Relaxed surfaces of Hf7Cu10 (Cmce)

Miller indices refer to the conventional cell with roughly a = 12.5 Å, b = 9.2 Å, c = 9.2 Å. A slab's termination, or an adsorbate's site, needn't be the most stable one. Unless it was free, the lattice is the bulk crystal's, which may come from another functional.

A (001) slab (40 Cu and 28 Hf atoms), relaxed in r2SCAN with the first 34 atoms held:
68
Lattice="7.7714 0 0 -2.3357 7.4121 0 0 0 32.6382" pbc="T T F"
Hf 1.025 1.398 12.115
Cu 4.101 2.505 12.239
Cu 1.157 4.664 12.239
Hf 6.535 3.613 12.656
Hf 1.482 7.319 12.656
Cu 6.211 0.958 13.073
Cu -0.953 6.211 13.073
Hf 3.743 5.104 13.196
Cu 2.138 2.916 14.019
Cu 2.588 0.424 14.902
Cu -0.373 2.596 14.902
Hf 0 0 14.963
Hf 4.628 2.306 14.963
Cu 5.809 4.816 15.024
Hf 0.808 5.107 14.963
Cu 2.848 6.988 15.024
Cu 3.297 4.496 15.908
Hf 1.693 2.309 16.731
Cu 6.389 1.201 16.854
Cu -0.775 6.454 16.854
Hf 3.954 0.093 17.271
Hf -1.099 3.799 17.271
Cu 4.279 2.748 17.688
Cu 1.335 4.907 17.688
Hf 4.411 6.015 17.811
Cu 0.579 0.79 18.634
Cu 3.091 1.11 19.518
Cu 0.13 3.282 19.518
Hf 5.862 1.4 19.579
Hf 2.718 3.706 19.579
Cu 5.306 4.131 19.64
Hf -0.426 6.012 19.579
Cu 2.345 6.302 19.64
Cu 4.856 6.622 20.523
Cu 6.674 1.259 7.78
Hf 1.639 2.235 7.816
Cu -0.805 6.744 7.78
Hf 4.096 0.12 7.951
Hf -1.117 3.943 7.951
Cu 4.268 2.786 8.401
Cu 1.374 4.908 8.401
Hf 4.415 6.021 8.669
Cu 0.568 0.775 9.594
Cu 3.108 1.081 10.218
Cu 0.097 3.289 10.218
Hf 5.829 1.404 10.323
Hf -0.413 5.981 10.323
Hf 2.726 3.717 10.369
Cu 5.339 4.109 10.372
Cu 2.314 6.327 10.372
Cu 4.853 6.617 11.326
Hf 1.013 1.381 21.404
Cu 4.121 2.5 21.464
Cu 1.146 4.682 21.464
Hf 6.559 3.576 21.874
Hf 1.439 7.33 21.874
Cu 6.194 0.904 22.357
Hf 3.749 5.111 22.376
Cu -0.999 6.18 22.357
Cu 2.194 2.992 23.255
Cu 2.392 0.556 23.946
Cu -0.189 2.448 23.946
Hf 4.634 2.3 24.095
Hf 0.801 5.111 24.095
Cu 5.953 4.568 24.247
Cu 2.568 7.05 24.247
Hf 5.239 7.144 24.214
Cu 3.524 4.806 24.85

A (100) slab (40 Cu and 28 Hf atoms), relaxed in r2SCAN with the first 24 atoms held:
68
Lattice="9.1917 0 0 0 9.2307 0 0 0 25.7085" pbc="T T F"
Hf 0 0 11.942
Cu 5.576 0.944 11.942
Hf 2.863 1.767 11.942
Hf 7.459 2.848 11.942
Cu 0.98 3.671 11.942
Hf 4.596 4.615 11.942
Cu 8.212 5.56 11.942
Hf 1.733 6.383 11.942
Hf 6.329 7.463 11.942
Cu 3.616 8.286 11.942
Cu 7.319 0.061 13.777
Cu 0.15 1.891 13.767
Cu 4.746 2.725 13.767
Cu 2.723 4.554 13.777
Cu 6.469 4.676 13.777
Cu 4.445 6.506 13.767
Cu 9.041 7.34 13.767
Cu 1.873 9.17 13.777
Hf 4.596 0 14.31
Hf 0 4.615 14.31
Hf 2.414 2.308 15.075
Hf 7.01 2.308 15.075
Hf 2.182 6.923 15.075
Hf 6.778 6.923 15.075
Cu 6.414 0.049 7.51
Cu 4.654 1.831 7.508
Cu 0.058 2.785 7.508
Cu 1.818 4.566 7.51
Cu 7.373 4.665 7.51
Cu 9.134 6.446 7.508
Cu 4.538 7.4 7.508
Cu 2.778 9.181 7.51
Hf 0 0 8.141
Hf 4.596 4.615 8.141
Hf 2.385 2.232 8.797
Hf 6.98 2.383 8.797
Hf 2.211 6.847 8.797
Hf 6.807 6.999 8.797
Hf 4.596 0 9.568
Hf 0 4.615 9.568
Cu 7.322 0.135 10.129
Cu 0.15 1.88 10.136
Cu 4.746 2.735 10.136
Cu 2.726 4.48 10.129
Cu 6.466 4.75 10.129
Cu 4.446 6.496 10.136
Cu 9.041 7.35 10.136
Cu 1.87 9.096 10.129
Hf 0 0 15.833
Hf 4.596 4.615 15.833
Cu 2.77 0.055 16.397
Cu 4.721 1.845 16.413
Cu 0.125 2.77 16.413
Cu 7.366 4.56 16.397
Cu 1.826 4.671 16.397
Cu 9.066 6.46 16.413
Cu 4.471 7.386 16.413
Cu 6.422 9.175 16.397
Cu 0.982 0.951 18.124
Hf 7.504 1.712 18.099
Hf 2.908 2.904 18.099
Cu 5.577 3.664 18.124
Cu 3.614 5.566 18.124
Hf 6.284 6.327 18.099
Hf 1.688 7.519 18.099
Cu 8.21 8.28 18.124
Hf 4.596 0 18.253
Hf 0 4.615 18.253

A (110) slab (40 Cu and 28 Hf atoms), relaxed in r2SCAN with the first 27 atoms held:
68
Lattice="7.7714 0 0 0 9.2307 0 0 0 29.4587" pbc="T T F"
Hf 4.336 2.308 11.724
Cu 2.97 4.676 12.055
Cu 0.962 0.944 12.421
Cu 6.593 6.506 12.589
Cu 3.473 0.061 12.741
Cu 6.771 2.725 12.831
Hf 6.244 0 13.031
Hf 1.407 7.463 13.028
Hf 2.075 2.848 13.939
Hf 5.01 4.615 13.936
Cu 4.483 7.34 14.136
Cu 0.009 4.676 14.226
Cu 4.661 1.891 14.379
Cu 2.521 5.56 14.547
Cu 0.512 0.061 14.912
Hf 6.917 6.923 15.243
Hf 3.1 0 15.337
Hf 7.054 2.308 15.43
Cu 5.688 9.17 15.761
Cu 3.679 3.671 16.127
Cu 1.539 7.34 16.295
Cu 6.191 4.554 16.447
Cu 1.717 1.891 16.537
Hf 1.19 4.615 16.737
Hf 4.125 6.383 16.734
Hf 7.728 0 17.642
Hf 4.793 1.767 17.645
Cu 2.854 9.219 7.675
Hf 1.568 6.764 7.86
Hf 5.583 0.134 8.062
Hf 1.363 2.174 8.125
Cu 0.296 8.893 8.41
Cu 6.096 3.584 8.863
Cu 3.966 7.318 8.874
Cu 3.961 1.941 9.029
Cu 0.718 4.54 8.966
Hf 3.496 4.6 9.334
Hf 6.53 6.417 9.368
Hf 2.275 -0.001 10.234
Hf 7.128 1.723 10.317
Cu 1.765 6.498 10.387
Cu 5.038 9.172 10.509
Cu 1.944 2.712 10.628
Cu 7.58 8.248 10.912
Cu 5.546 4.584 11.194
Hf 4.196 6.929 11.544
Hf 0.389 4.623 11.634
Cu 7.224 6.515 17.847
Cu 2.741 9.174 17.947
Cu 7.386 2.732 18.074
Cu 5.227 8.283 18.257
Cu 3.227 4.557 18.602
Hf 5.802 4.642 19.043
Hf 1.87 6.96 18.981
Hf 2.028 2.279 19.156
Cu 0.696 4.618 19.375
Cu 6.36 0.894 19.766
Cu 4.28 6.608 20.084
Cu 1.036 0.157 20.333
Hf 3.902 0.034 20.398
Hf 6.852 7.475 20.401
Cu 4.589 2.695 20.47
Hf 7.38 2.812 21.107
Hf 2.882 4.671 21.184
Cu 5.69 4.97 21.547
Cu 1.963 7.307 21.473
Cu 2.305 2.015 21.63
Cu 0.313 5.449 21.619

A (311) slab (60 Cu and 42 Hf atoms), relaxed in r2SCAN with the first 40 atoms held:
102
Lattice="12.0665 0 0 3.5604 12.5306 0 0 0 25.4496" pbc="T T F"
Cu 3.398 2.44 10.916
Hf 10.057 4.07 11.017
Cu 7.546 3.356 11.135
Cu 8.17 6.01 11.066
Cu 9.233 9.557 11.088
Hf 11.925 10.141 11.105
Cu 10.065 12.022 11.182
Hf 6.094 8.499 11.518
Hf 8.813 0.953 11.705
Hf 10.593 7.218 11.705
Hf 5.833 5.171 11.94
Hf 7.613 11.436 11.94
Hf 1.072 3.124 12.175
Hf 2.853 9.389 12.175
Hf 5.571 1.844 12.362
Cu 4.119 6.987 12.746
Cu 5.162 10.851 12.699
Hf 11.807 0.202 12.775
Cu 2.433 0.785 12.792
Cu 3.496 4.332 12.814
Hf 13.676 6.272 12.863
Cu 8.268 7.902 12.964
Cu 10.558 2.575 13.143
Cu 11.401 5.036 13.218
Cu 13.088 11.238 13.172
Cu 12.453 8.587 13.258
Cu 7.932 2.618 13.683
Hf 8.672 5.191 13.688
Hf 10.055 9.944 13.709
Cu 10.795 12.518 13.713
Cu 6.274 6.549 14.139
Cu 5.639 3.897 14.225
Cu 7.326 10.099 14.178
Cu 4.608 0.03 14.254
Cu 10.459 7.233 14.433
Hf 5.051 8.864 14.533
Cu 0.667 1.82 14.605
Hf 3.359 2.403 14.622
Cu 3.165 10.804 14.583
Cu 2.541 8.149 14.651
Hf 4.632 5.296 7.618
Hf 6.507 11.96 7.595
Cu 1.062 1.417 7.728
Cu 1.988 4.589 7.723
Cu 2.927 7.114 8.124
Cu 4.106 11.28 8.108
Hf 11.26 3.659 8.177
Hf 10.711 0.496 8.29
Hf 3.506 2.437 8.322
Hf 12.468 6.607 8.319
Hf 5.156 8.744 8.298
Hf 7.811 4.603 8.802
Hf 9.675 10.862 8.843
Hf 14.081 9.614 8.866
Cu 9.118 2.285 9.218
Cu 10.098 6.007 9.177
Hf 8.254 7.928 9.207
Hf 6.642 1.504 9.309
Cu 10.922 8.501 9.26
Cu 12.043 12.097 9.288
Cu 5.955 6.445 9.529
Cu 7.05 10.313 9.517
Cu 1.216 3.097 9.589
Cu 4.385 0.244 9.674
Cu 5.394 3.814 9.697
Hf 1.585 0.394 10.155
Hf 2.964 5.169 10.178
Cu 3.764 7.744 10.332
Cu 4.467 10.318 10.316
Cu 11.252 1.717 10.577
Cu 12.318 5.346 10.626
Cu 13.199 7.722 10.61
Cu 14.286 11.688 10.573
Cu 1.511 4.317 14.644
Hf 9.586 0.769 15.084
Hf 3.857 5.731 15.184
Hf 5.627 12 15.196
Hf 11.136 3.73 15.442
Hf 12.874 9.955 15.441
Hf 6.362 1.656 15.716
Hf 8.128 7.902 15.678
Cu 8.641 3.258 16.009
Hf 12.507 6.684 15.954
Cu 11.043 11.676 16.075
Hf 6.81 5.083 16.332
Cu 9.656 5.718 16.323
Cu 10.595 8.974 16.301
Hf 8.544 11.011 16.428
Cu 11.87 0.13 16.507
Cu 3.89 0.94 16.732
Cu 4.404 3.498 16.71
Cu 5.409 7.415 16.677
Cu 6.282 9.736 16.705
Cu 2.176 4.861 17.028
Cu 2.845 7.34 17.038
Hf 1.451 2.189 17.1
Hf 3.591 10.02 17.083
Cu 10.554 2.048 17.313
Cu 13.301 11.699 17.31
Cu 11.871 4.529 17.7
Cu 13.06 8.876 17.688
Cu 5.652 11.969 17.693

A (221) slab (60 Cu and 42 Hf atoms), relaxed in r2SCAN with the first 40 atoms held:
102
Lattice="7.7714 0 0 2.3357 19.8937 0 0 0 25.6257" pbc="T T F"
Cu 7.574 3.842 10.801
Cu 5.063 4.781 10.833
Hf 4.199 2.317 10.939
Hf 1.482 12.264 10.939
Hf 7.129 6.584 11.247
Cu 8.527 9.617 11.174
Hf 3.526 9.566 11.466
Cu 2.848 14.585 11.514
Hf 4.411 17.534 11.65
Cu 6.997 16.482 11.701
Cu 6.593 1.538 11.76
Hf 5.436 14.37 11.886
Cu 1.943 7.309 12.012
Hf 6.461 11.207 12.121
Cu 3.875 12.259 12.07
Cu 8.024 14.156 12.257
Hf 7.345 19.175 12.306
Hf 1.407 2.263 12.524
Cu 2.345 19.124 12.598
Hf 4.336 6.53 12.832
Hf 9.39 16.477 12.832
Cu 3.473 4.067 12.939
Cu 0.962 5.005 12.971
Hf 6.244 3.902 13.185
Cu 5.566 8.808 13.189
Cu 1.765 10.908 13.195
Cu 4.856 19.824 13.224
Cu 4.483 1.736 13.506
Hf 8.154 8.707 13.605
Cu 4.053 15.677 13.704
Cu 6.771 6.505 14.015
Cu 2.97 8.605 14.022
Hf 2.292 13.511 14.025
Cu 6.015 17.483 13.987
Cu 7.574 12.408 14.24
Cu 5.063 13.347 14.272
Hf 6.917 0.936 14.378
Hf 4.199 10.883 14.378
Cu 8.527 18.183 14.613
Hf 7.129 15.15 14.686
Cu 0.652 1.036 7.632
Hf 1.425 3.664 7.631
Cu 2.906 5.899 8.146
Hf 3.241 0.946 8.227
Hf 5.545 5.592 8.417
Hf 4.507 8.998 8.438
Cu 8.97 12.818 8.51
Cu 3.838 3.581 8.615
Cu 6.887 7.841 8.742
Hf 6.496 2.625 8.809
Cu 8.121 5.656 8.798
Cu 4.154 18.319 8.83
Hf 7.338 10.614 8.996
Cu 2.405 10.592 9.082
Hf 1.708 7.94 9.311
Hf 3.849 13.474 9.255
Hf 6.692 17.922 9.425
Cu 5.618 15.527 9.584
Cu 5.479 0.303 9.706
Cu 3.201 16.225 9.67
Cu 1.724 2.344 9.809
Cu 4.885 11.215 9.849
Cu 6.636 13.102 9.817
Hf 8.401 15.154 9.826
Hf 0.311 0.116 10.103
Cu 4.238 7.084 10.221
Cu 9.112 17.755 10.509
Hf 2.301 4.965 10.591
Cu 2.878 0.084 10.672
Cu 6.03 8.974 10.729
Hf 3.54 18.117 14.914
Cu 0.461 3.349 14.995
Cu 4.715 5.163 15.062
Hf 1.982 6.166 15.081
Hf 3.075 3.071 15.272
Cu 6.608 10.109 15.32
Cu 1.522 0.934 15.487
Cu 9.611 15.939 15.496
Hf 6.448 19.793 15.488
Cu 5.722 2.89 15.654
Hf 5.148 7.899 15.708
Hf 1.398 10.781 15.877
Cu 7.935 7.983 16.067
Cu 3.414 12.546 16.343
Hf 4.238 15.002 16.291
Hf 7.005 5.232 16.423
Cu 8.807 13.642 16.367
Cu 2.613 8.355 16.489
Hf 6.201 12.471 16.499
Cu 5.525 17.27 16.616
Cu 4.251 10.263 16.818
Cu 9.661 19.562 16.755
Hf 8.045 17.53 17.028
Cu 3.71 6.132 17.103
Cu 1.863 4.354 17.176
Cu 6.774 15.099 17.217
Cu 2.966 17.239 17.319
Hf 7.851 2.254 17.36
Cu 5.298 1.108 17.476
Cu 2.831 1.941 17.599
Hf 4.413 19.397 17.684
Hf 4.647 3.781 17.889
